Relaxed crystal structures

GaV2O4 (P2/c), relaxed in r2SCAN+U:
{"group": "P2/c", "cell": {"a": 9.02, "b": 8.338, "c": 5.908, "beta": 91.36}, "sites": [["Ga", "2e", 0, 0.3771, 0.25], ["Ga", "4g", 0.327, 0.1251, 0.2517], ["V", "2a", 0, 0, 0], ["V", "2f", 0.5, 0.7682, 0.25], ["V", "4g", 0.1666, 0.2522, 0.751], ["V", "4g", 0.332, 0.4976, 0.9977], ["O", "2f", 0.5, 0.0041, 0.25], ["O", "2f", 0.5, 0.5253, 0.25], ["O", "4g", 0.0001, 0.2498, 0.508], ["O", "4g", 0.1631, 0.0057, 0.753], ["O", "4g", 0.1696, 0.4969, 0.7448], ["O", "4g", 0.3342, 0.2505, 0.5109], ["O", "4g", 0.3352, 0.248, 0.99]]}
